Relaxed surfaces of CdBeSe2 (P-4m2)

Miller indices refer to the conventional cell with roughly a = 3.9 Å, c = 5.8 Å. A slab's termination, or an adsorbate's site, needn't be the most stable one. Unless it was free, the lattice is the bulk crystal's, which may come from another functional.

A (112) slab (7 Be, 7 Cd and 14 Se atoms), relaxed in r2SCAN+rVV10:
28
Lattice="5.5052 0 0 0 8.0385 0 0 0 26.795" pbc="T T F"
Se 4.361 2.065 7.066
Se 3.907 6.591 7.439
Cd 5.188 4.396 7.751
Be 5.19 0.252 7.913
Se 1.428 0.194 9.227
Cd 2.868 2.389 9.211
Be 2.795 6.412 9.369
Se 1.466 4.588 9.601
Se 4.2 6.332 11.191
Cd 0.041 0.53 11.429
Be 0.059 4.507 11.409
Se 4.145 2.721 11.544
Se 1.441 4.443 13.203
Be 2.805 2.632 13.397
Cd 2.836 6.651 13.397
Se 1.441 0.821 13.592
Se 4.145 2.543 15.251
Be 0.059 0.757 15.386
Cd 0.041 4.733 15.366
Se 4.2 6.97 15.604
Se 1.466 0.676 17.194
Be 2.795 6.89 17.426
Cd 2.868 2.875 17.584
Se 1.428 5.07 17.568
Be 5.19 5.012 18.882
Cd 5.188 0.868 19.044
Se 3.907 6.711 19.356
Se 4.361 3.199 19.728

A (100) slab (4 Be, 4 Cd and 8 Se atoms), relaxed in r2SCAN+rVV10 with the first 8 atoms held:
16
Lattice="3.8928 0 0 0 5.8574 0 0 0 28.0048" pbc="T T F"
Cd 0 0 11.083
Se 1.946 1.742 11.083
Be 1.946 2.929 13.029
Se 0 4.115 13.029
Cd 0 0 14.976
Se 1.946 1.742 14.976
Be 1.946 2.929 16.922
Se 0 4.115 16.922
Se 1.946 1.886 7.132
Cd 0 0.338 7.628
Be 1.946 2.903 9.089
Se 0 4.115 9.101
Se 1.946 1.66 18.793
Cd 0 5.744 19.032
Be 1.946 3.197 20.343
Se 0 4.04 21.037

A (111) slab (12 Be, 12 Cd and 24 Se atoms), relaxed in r2SCAN+rVV10 with the first 22 atoms held:
48
Lattice="7.033 0 0 2.7236 10.1321 0 0 0 29.3275" pbc="T T F"
Be 6.24 2.654 11.432
Be 4.085 7.72 11.432
Se 4.174 3.271 12.172
Se 9.053 8.337 12.172
Cd 2.724 1.158 12.677
Cd 7.602 6.224 12.677
Se 7.228 1.579 13.182
Se 5.074 6.645 13.182
Be 4.085 4.729 13.923
Be 8.964 9.795 13.923
Se 4.174 0.28 14.664
Se 2.02 5.346 14.664
Cd 7.602 3.233 15.168
Cd 5.447 8.299 15.168
Se 5.074 3.654 15.673
Se 2.919 8.72 15.673
Be 4.085 1.738 16.414
Be 1.931 6.804 16.414
Se 2.02 2.355 17.155
Se 6.898 7.421 17.155
Cd 0.569 0.242 17.66
Cd 5.447 5.308 17.66
Se 2.995 9.889 6.859
Cd 4.929 0.819 7.525
Se 2.68 2.106 7.91
Cd 2.794 7.663 8.076
Se 7.238 7.425 8.204
Be 1.196 0.651 8.749
Be 6.342 5.978 9.466
Se 6.313 1.329 9.738
Se 4.155 6.194 9.7
Cd 2.903 3.778 9.901
Cd 7.572 9.219 10.2
Se 5.015 9.606 10.616
Se 7.398 4.491 10.663
Se 2.931 5.795 18.219
Se 5.028 0.826 18.256
Be 6.925 8.866 18.824
Be 1.976 3.853 18.903
Se 4.842 9.383 19.526
Be 3.292 1.068 19.593
Se 6.957 4.514 19.689
Cd 3.232 7.324 20.431
Se 2.653 2.718 20.737
Se 7.866 8.23 20.749
Be 6.712 6.431 20.813
Cd 4.748 4.037 21.061
Se 4.991 6.36 22.12
